Relaxed structures: Pnma ZrPtGe(001) on Fm-3m NaCl(100)

3 cells of ZrPtGe(001) on 5 of NaCl(100), with [010] along [011]; the film is strained by −1.3% and −2.0% in the plane and +1.6% along its normal. The learned potential PET-MAD placed the film on the substrate, for up to three pairs of terminations. DFT then relaxed up to 6 Å on each side of the interface, with the rest of the substrate held and the rest of the film rigid, and the same atoms of each slab alone.

The interface (35 Cl, 18 Ge, 35 Na, 18 Pt and 18 Zr atoms), relaxed in r2SCAN+rVV10:
124
Lattice="3.9255 0 0 0 19.6273 0 0 0 43.2" pbc="T T F"
Cl 1.966 1.96 6.5
Cl 1.966 5.886 6.5
Cl 1.966 9.811 6.5
Cl 1.966 13.737 6.5
Cl 1.966 17.662 6.5
Na 0.003 -0.001 6.606
Na 0.003 3.924 6.606
Na 0.003 7.85 6.606
Na 0.003 11.775 6.606
Na 0.003 15.701 6.606
Cl 0.003 -0.001 9.345
Na 1.974 1.968 9.314
Cl 0.003 3.925 9.345
Na 1.974 5.893 9.314
Cl 0.003 7.85 9.345
Na 1.974 9.819 9.314
Cl 0.003 11.776 9.345
Na 1.974 13.744 9.314
Cl 0.003 15.701 9.345
Na 1.974 17.669 9.314
Na 0 0 12.112
Cl 1.963 1.963 12.112
Na 0 3.925 12.112
Cl 1.963 5.888 12.112
Na 0 7.851 12.112
Cl 1.963 9.814 12.112
Na 0 11.776 12.112
Cl 1.963 13.739 12.112
Na 0 15.702 12.112
Cl 1.963 17.665 12.112
Cl 0 0 14.888
Na 1.963 1.963 14.888
Cl 0 3.925 14.888
Na 1.963 5.888 14.888
Cl 0 7.851 14.888
Na 1.963 9.814 14.888
Cl 0 11.776 14.888
Na 1.963 13.739 14.888
Cl 0 15.702 14.888
Na 1.963 17.665 14.888
Na 0 0 17.664
Cl 1.963 1.963 17.664
Na 0 3.925 17.664
Cl 1.963 5.888 17.664
Na 0 7.851 17.664
Cl 1.963 9.814 17.664
Na 0 11.776 17.664
Cl 1.963 13.739 17.664
Na 0 15.702 17.664
Cl 1.963 17.665 17.664
Na 1.97 9.913 20.341
Cl 0.007 0.047 20.403
Cl 0.009 11.878 20.405
Na 1.972 13.743 20.402
Cl 0.009 15.635 20.412
Na 1.97 17.7 20.377
Na 1.968 5.933 20.516
Cl 0.007 7.815 20.469
Na 1.969 1.825 20.824
Cl 0.004 4.002 21.202
Cl 1.982 10.131 22.891
Cl 1.983 17.499 22.953
Na 0.02 15.687 23.18
Na 0.021 8.352 23.3
Na 0.02 11.847 23.59
Cl 1.986 1.301 23.748
Na 1.996 4.05 23.706
Cl 1.985 13.798 23.872
Na 0.022 19.048 23.963
Cl 1.986 6.715 24.25
Ge 0.027 3.633 25.981
Ge 0.026 10.044 25.991
Ge 0.026 16.64 25.995
Zr 1.989 1.8 26.369
Zr 1.989 8.23 26.442
Zr 1.989 14.817 26.389
Zr 1.99 4.897 27.411
Zr 1.989 11.383 27.392
Zr 1.989 17.942 27.405
Ge 0.027 0.258 27.595
Ge 0.027 6.778 27.74
Ge 0.026 13.315 27.655
Pt 0.027 2.773 28.388
Pt 0.027 9.303 28.427
Pt 0.027 15.841 28.41
Pt 1.989 0.845 29.301
Pt 1.989 7.394 29.346
Pt 1.989 13.922 29.313
Ge 1.99 3.434 29.756
Ge 1.989 9.987 29.771
Ge 1.989 16.517 29.766
Zr 0.027 11.905 30.138
Zr 0.027 18.454 30.113
Zr 0.027 5.343 30.171
Zr 0.027 2.003 31.279
Zr 0.027 8.549 31.296
Zr 0.027 15.089 31.287
Ge 1.989 0.114 31.781
Ge 1.989 6.656 31.781
Ge 1.989 13.199 31.781
Pt 1.994 4.152 32.154
Pt 1.994 10.694 32.154
Pt 1.994 17.236 32.154
Pt 0.028 6.199 33.408
Pt 0.028 12.741 33.408
Pt 0.028 19.284 33.408
Ge 0.028 3.634 33.526
Ge 0.028 10.176 33.526
Ge 0.028 16.718 33.526
Zr 1.987 1.682 34.114
Zr 1.987 8.225 34.114
Zr 1.987 14.767 34.114
Zr 1.988 4.85 35.26
Zr 1.988 11.392 35.26
Zr 1.988 17.934 35.26
Pt 0.019 2.92 35.86
Pt 0.019 9.462 35.86
Pt 0.019 16.005 35.86
Ge 0.025 6.536 36.112
Ge 0.025 13.079 36.112
Ge 0.025 19.621 36.112
Pt 1.986 1.193 36.698
Pt 1.986 7.736 36.698
Pt 1.986 14.278 36.698

The strained slab of Pnma ZrPtGe(001) alone (18 Ge, 18 Pt and 18 Zr atoms), relaxed in r2SCAN+rVV10:
54
Lattice="3.9255 0 0 0 19.6273 0 0 0 24" pbc="T T F"
Ge 0.035 3.599 6.636
Ge 0.035 10.142 6.635
Ge 0.035 16.684 6.636
Zr 1.998 1.825 7.205
Zr 1.998 8.368 7.205
Zr 1.998 14.91 7.205
Zr 1.998 4.893 8.096
Zr 1.998 11.435 8.096
Zr 1.998 17.977 8.096
Ge 0.035 0.264 8.374
Ge 0.035 6.807 8.375
Ge 0.035 13.349 8.374
Pt 0.035 2.808 9.123
Pt 0.035 9.35 9.123
Pt 0.035 15.892 9.123
Pt 1.998 0.889 10.039
Pt 1.998 7.431 10.039
Pt 1.998 13.974 10.039
Ge 1.998 3.483 10.485
Ge 1.998 10.025 10.485
Ge 1.998 16.568 10.485
Zr 0.035 5.399 10.853
Zr 0.035 11.941 10.853
Zr 0.035 18.483 10.854
Zr 0.035 2.05 12.009
Zr 0.035 8.592 12.009
Zr 0.035 15.135 12.009
Ge 1.998 0.158 12.502
Ge 1.998 6.701 12.502
Ge 1.998 13.243 12.502
Pt 2.002 4.196 12.874
Pt 2.002 10.738 12.874
Pt 2.002 17.281 12.874
Pt 0.037 6.243 14.128
Pt 0.037 12.786 14.128
Pt 0.037 19.328 14.128
Ge 0.036 3.678 14.246
Ge 0.036 10.221 14.246
Ge 0.036 16.763 14.246
Zr 1.995 1.727 14.834
Zr 1.995 8.269 14.834
Zr 1.995 14.811 14.834
Zr 1.997 4.894 15.981
Zr 1.997 11.437 15.981
Zr 1.997 17.979 15.981
Pt 0.027 2.964 16.581
Pt 0.027 9.507 16.581
Pt 0.027 16.049 16.581
Ge 0.033 0.038 16.832
Ge 0.033 6.581 16.832
Ge 0.033 13.123 16.832
Pt 1.995 1.238 17.418
Pt 1.995 7.78 17.418
Pt 1.995 14.323 17.418

The interface (35 Cl, 18 Ge, 35 Na, 18 Pt and 18 Zr atoms), relaxed in r2SCAN+rVV10:
124
Lattice="3.9255 0 0 0 19.6273 0 0 0 43.2" pbc="T T F"
Cl 1.966 1.96 6.702
Cl 1.966 5.886 6.702
Cl 1.966 9.811 6.702
Cl 1.966 13.737 6.702
Cl 1.966 17.662 6.702
Na 0.003 -0.001 6.808
Na 0.003 3.924 6.808
Na 0.003 7.85 6.808
Na 0.003 11.775 6.808
Na 0.003 15.701 6.808
Cl 0.003 -0.001 9.546
Na 1.974 1.968 9.515
Cl 0.003 3.925 9.546
Na 1.974 5.893 9.515
Cl 0.003 7.85 9.546
Na 1.974 9.819 9.515
Cl 0.003 11.776 9.546
Na 1.974 13.744 9.515
Cl 0.003 15.701 9.546
Na 1.974 17.669 9.515
Na 0 0 12.314
Cl 1.963 1.963 12.314
Na 0 3.925 12.314
Cl 1.963 5.888 12.314
Na 0 7.851 12.314
Cl 1.963 9.814 12.314
Na 0 11.776 12.314
Cl 1.963 13.739 12.314
Na 0 15.702 12.314
Cl 1.963 17.665 12.314
Cl 0 0 15.089
Na 1.963 1.963 15.089
Cl 0 3.925 15.089
Na 1.963 5.888 15.089
Cl 0 7.851 15.089
Na 1.963 9.814 15.089
Cl 0 11.776 15.089
Na 1.963 13.739 15.089
Cl 0 15.702 15.089
Na 1.963 17.665 15.089
Na 0 0 17.865
Cl 1.963 1.963 17.865
Na 0 3.925 17.865
Cl 1.963 5.888 17.865
Na 0 7.851 17.865
Cl 1.963 9.814 17.865
Na 0 11.776 17.865
Cl 1.963 13.739 17.865
Na 0 15.702 17.865
Cl 1.963 17.665 17.865
Na 1.961 1.927 20.622
Na 1.959 5.904 20.591
Na 1.957 9.824 20.591
Cl 3.919 11.825 20.629
Cl 3.923 19.622 20.597
Cl 3.923 4.001 20.743
Cl 3.92 7.789 20.702
Na 1.957 13.745 20.674
Cl 3.921 15.651 20.711
Na 1.96 17.668 20.659
Cl 1.95 9.851 23.215
Cl 1.96 1.907 23.301
Na 3.913 11.718 23.394
Cl 1.96 17.673 23.372
Na 0.001 3.733 23.519
Na 3.911 8.038 23.548
Na 3.921 15.746 23.52
Na 3.922 19.616 23.451
Cl 1.948 13.662 23.885
Cl 1.943 6.095 24.306
Pt 3.897 4.986 26.289
Pt 3.899 11.575 26.348
Pt 3.899 18.182 26.303
Ge 3.897 2.473 26.399
Ge 3.898 9.043 26.409
Ge 3.898 15.637 26.466
Zr 1.936 13.738 26.798
Zr 1.936 7.175 26.918
Zr 1.935 0.644 26.988
Zr 1.934 3.858 28.021
Zr 1.935 10.408 28.002
Zr 1.935 16.949 28.029
Ge 3.898 5.844 28.581
Ge 3.898 12.427 28.596
Ge 3.898 18.917 28.619
Pt 3.898 1.827 28.932
Pt 3.898 8.371 28.916
Pt 3.898 14.914 28.926
Pt 1.935 6.449 29.967
Pt 1.935 12.988 29.974
Pt 1.935 19.539 29.979
Ge 1.935 2.448 30.423
Ge 1.935 8.99 30.407
Ge 1.935 15.526 30.415
Zr 3.898 4.326 30.875
Zr 3.898 10.865 30.87
Zr 3.898 17.398 30.893
Zr 3.898 1.038 31.947
Zr 3.898 7.581 31.947
Zr 3.898 14.123 31.947
Ge 1.936 5.725 32.43
Ge 1.936 12.268 32.43
Ge 1.936 18.81 32.43
Pt 1.938 3.196 32.841
Pt 1.938 9.739 32.841
Pt 1.938 16.281 32.841
Pt 3.9 5.116 33.905
Pt 3.9 11.658 33.905
Pt 3.9 18.201 33.905
Ge 3.897 2.574 34.215
Ge 3.897 9.117 34.215
Ge 3.897 15.659 34.215
Zr 1.932 0.581 34.901
Zr 1.932 7.123 34.901
Zr 1.932 13.665 34.901
Zr 1.932 3.948 35.84
Zr 1.932 10.49 35.84
Zr 1.932 17.033 35.84
Pt 3.898 1.779 36.513
Ge 3.894 5.762 36.515
Pt 3.898 8.321 36.513
Ge 3.894 12.305 36.515
Pt 3.898 14.864 36.513
Ge 3.894 18.847 36.515

The strained slab of Pnma ZrPtGe(001) alone (18 Ge, 18 Pt and 18 Zr atoms), relaxed in r2SCAN+rVV10:
54
Lattice="3.9255 0 0 0 19.6273 0 0 0 24" pbc="T T F"
Ge 3.9 2.487 6.921
Pt 3.9 5.058 6.91
Ge 3.9 9.03 6.921
Pt 3.9 11.601 6.91
Ge 3.9 15.572 6.921
Pt 3.9 18.143 6.91
Zr 1.937 0.63 7.575
Zr 1.937 7.172 7.575
Zr 1.937 13.715 7.575
Zr 1.937 3.838 8.558
Zr 1.937 10.381 8.558
Zr 1.937 16.923 8.558
Ge 3.9 5.821 9.205
Ge 3.9 12.363 9.205
Ge 3.9 18.906 9.205
Pt 3.9 1.827 9.487
Pt 3.9 8.37 9.487
Pt 3.9 14.912 9.487
Pt 1.937 6.451 10.556
Pt 1.937 12.994 10.557
Pt 1.937 19.536 10.557
Ge 1.937 2.443 10.99
Ge 1.937 8.985 10.99
Ge 1.937 15.528 10.99
Zr 3.9 4.307 11.47
Zr 3.9 10.849 11.47
Zr 3.9 17.392 11.47
Zr 3.9 1.031 12.531
Zr 3.9 7.573 12.531
Zr 3.9 14.116 12.531
Ge 1.938 5.718 13.014
Ge 1.938 12.26 13.014
Ge 1.938 18.803 13.014
Pt 1.94 3.188 13.424
Pt 1.94 9.731 13.424
Pt 1.94 16.273 13.424
Pt 3.902 5.108 14.488
Pt 3.902 11.651 14.488
Pt 3.902 18.193 14.488
Ge 3.899 2.566 14.798
Ge 3.899 9.109 14.798
Ge 3.899 15.651 14.798
Zr 1.934 0.573 15.485
Zr 1.934 7.115 15.485
Zr 1.934 13.658 15.485
Zr 1.934 3.941 16.424
Zr 1.934 10.483 16.424
Zr 1.934 17.025 16.424
Pt 3.9 1.772 17.096
Ge 3.895 5.754 17.098
Pt 3.9 8.314 17.096
Ge 3.895 12.297 17.098
Pt 3.9 14.856 17.096
Ge 3.895 18.839 17.098

The interface (35 Cl, 18 Ge, 35 Na, 18 Pt and 18 Zr atoms), relaxed in r2SCAN+rVV10:
124
Lattice="3.9255 0 0 0 19.6273 0 0 0 43.2" pbc="T T F"
Cl 1.966 1.96 6.594
Cl 1.966 5.886 6.594
Cl 1.966 9.811 6.594
Cl 1.966 13.737 6.594
Cl 1.966 17.662 6.594
Na 0.003 -0.001 6.7
Na 0.003 3.924 6.7
Na 0.003 7.85 6.7
Na 0.003 11.775 6.7
Na 0.003 15.701 6.7
Cl 0.003 -0.001 9.439
Na 1.974 1.968 9.408
Cl 0.003 3.925 9.439
Na 1.974 5.893 9.408
Cl 0.003 7.85 9.439
Na 1.974 9.819 9.408
Cl 0.003 11.776 9.439
Na 1.974 13.744 9.408
Cl 0.003 15.701 9.439
Na 1.974 17.669 9.408
Na 0 0 12.206
Cl 1.963 1.963 12.206
Na 0 3.925 12.206
Cl 1.963 5.888 12.206
Na 0 7.851 12.206
Cl 1.963 9.814 12.206
Na 0 11.776 12.206
Cl 1.963 13.739 12.206
Na 0 15.702 12.206
Cl 1.963 17.665 12.206
Cl 0 0 14.982
Na 1.963 1.963 14.982
Cl 0 3.925 14.982
Na 1.963 5.888 14.982
Cl 0 7.851 14.982
Na 1.963 9.814 14.982
Cl 0 11.776 14.982
Na 1.963 13.739 14.982
Cl 0 15.702 14.982
Na 1.963 17.665 14.982
Na 0 0 17.758
Cl 1.963 1.963 17.758
Na 0 3.925 17.758
Cl 1.963 5.888 17.758
Na 0 7.851 17.758
Cl 1.963 9.814 17.758
Na 0 11.776 17.758
Cl 1.963 13.739 17.758
Na 0 15.702 17.758
Cl 1.963 17.665 17.758
Na 1.963 1.977 20.535
Na 1.962 5.915 20.544
Cl 0 7.868 20.513
Na 1.963 9.825 20.459
Cl 0 11.776 20.549
Cl 0 15.684 20.53
Na 1.963 17.65 20.512
Cl 0 3.94 20.55
Na 1.963 13.703 20.559
Cl 0 19.613 20.6
Cl 1.962 9.823 23.169
Cl 1.962 2.007 23.3
Na 3.925 4.071 23.341
Cl 1.962 6.011 23.32
Na 3.925 7.875 23.303
Na 3.925 15.578 23.263
Cl 1.962 17.567 23.305
Na 3.925 11.77 23.432
Cl 1.962 13.682 23.375
Na 3.925 19.611 23.448
Pt 1.962 9.864 25.806
Pt 1.962 16.5 25.792
Pt 1.962 3.234 25.859
Ge 3.925 15.353 26.549
Ge 3.925 2.136 26.602
Ge 3.925 8.733 26.569
Pt 3.925 5.012 26.682
Pt 3.925 11.61 26.682
Pt 3.925 18.196 26.709
Zr 1.962 13.544 27.243
Zr 1.962 6.963 27.294
Zr 1.962 0.436 27.402
Zr 1.962 3.841 28.438
Zr 1.962 10.386 28.415
Zr 1.962 16.92 28.445
Ge 3.924 5.785 29.016
Ge 3.924 12.344 29.015
Ge 3.924 18.851 29.062
Pt 3.924 1.816 29.229
Pt 3.924 8.365 29.181
Pt 3.924 14.916 29.166
Pt 1.962 6.382 30.404
Pt 1.962 12.922 30.401
Pt 1.962 19.471 30.421
Ge 1.962 2.353 30.815
Ge 1.962 8.888 30.798
Ge 1.962 15.422 30.805
Zr 0 4.229 31.293
Zr 0 10.772 31.293
Zr 0 17.314 31.293
Zr 3.924 0.999 32.402
Zr 3.924 7.542 32.402
Zr 3.924 14.084 32.402
Ge 1.962 5.651 32.812
Ge 1.962 12.193 32.812
Ge 1.962 18.736 32.812
Pt 1.963 3.066 33.274
Pt 1.963 9.609 33.274
Pt 1.963 16.151 33.274
Pt 0 4.98 34.178
Pt 0 11.522 34.178
Pt 0 18.064 34.178
Ge 3.922 2.375 34.91
Ge 3.922 8.917 34.91
Ge 3.922 15.46 34.91
Zr 1.957 0.496 35.241
Zr 1.957 7.038 35.241
Zr 1.957 13.581 35.241
Zr 1.959 3.977 36.061
Zr 1.959 10.519 36.061
Zr 1.959 17.062 36.061
Ge 3.921 5.715 36.722
Ge 3.921 12.258 36.722
Ge 3.921 18.8 36.722

The strained slab of Pnma ZrPtGe(001) alone (18 Ge, 18 Pt and 18 Zr atoms), relaxed in r2SCAN+rVV10:
54
Lattice="3.9255 0 0 0 19.6273 0 0 0 24" pbc="T T F"
Pt 1.963 3.321 6.563
Pt 1.962 9.863 6.563
Pt 1.963 16.406 6.563
Ge 0 2.114 7.145
Ge 0 8.656 7.144
Ge 0 15.198 7.144
Pt 0 5.039 7.399
Pt 3.925 11.582 7.399
Pt 0 18.124 7.399
Zr 1.963 0.413 8.019
Zr 1.963 6.956 8.019
Zr 1.963 13.498 8.019
Zr 1.963 3.801 9.137
Zr 1.963 10.343 9.137
Zr 1.963 16.886 9.137
Ge 0 5.753 9.733
Ge 0.001 12.296 9.733
Ge 0 18.838 9.733
Pt 0 1.798 9.861
Pt 0 8.34 9.861
Pt 0 14.883 9.861
Pt 1.963 6.332 11.111
Pt 1.963 12.875 11.111
Pt 1.963 19.417 11.111
Ge 1.963 2.294 11.499
Ge 1.963 8.836 11.499
Ge 1.963 15.379 11.499
Zr 0.001 4.18 11.988
Zr 0.001 10.722 11.988
Zr 0.001 17.265 11.988
Zr 0 0.95 13.097
Zr 0 7.492 13.097
Zr 0 14.035 13.097
Ge 1.963 5.601 13.507
Ge 1.963 12.144 13.507
Ge 1.963 18.686 13.507
Pt 1.965 3.017 13.969
Pt 1.965 9.559 13.969
Pt 1.965 16.102 13.969
Pt 0.001 4.93 14.874
Pt 0.001 11.473 14.874
Pt 0.001 18.015 14.874
Ge 3.924 2.326 15.606
Ge 3.924 8.868 15.606
Ge 3.924 15.41 15.606
Zr 1.958 0.446 15.936
Zr 1.958 6.989 15.936
Zr 1.958 13.531 15.936
Zr 1.96 3.927 16.756
Zr 1.96 10.47 16.756
Zr 1.96 17.012 16.756
Ge 3.923 5.666 17.417
Ge 3.923 12.208 17.417
Ge 3.923 18.751 17.417
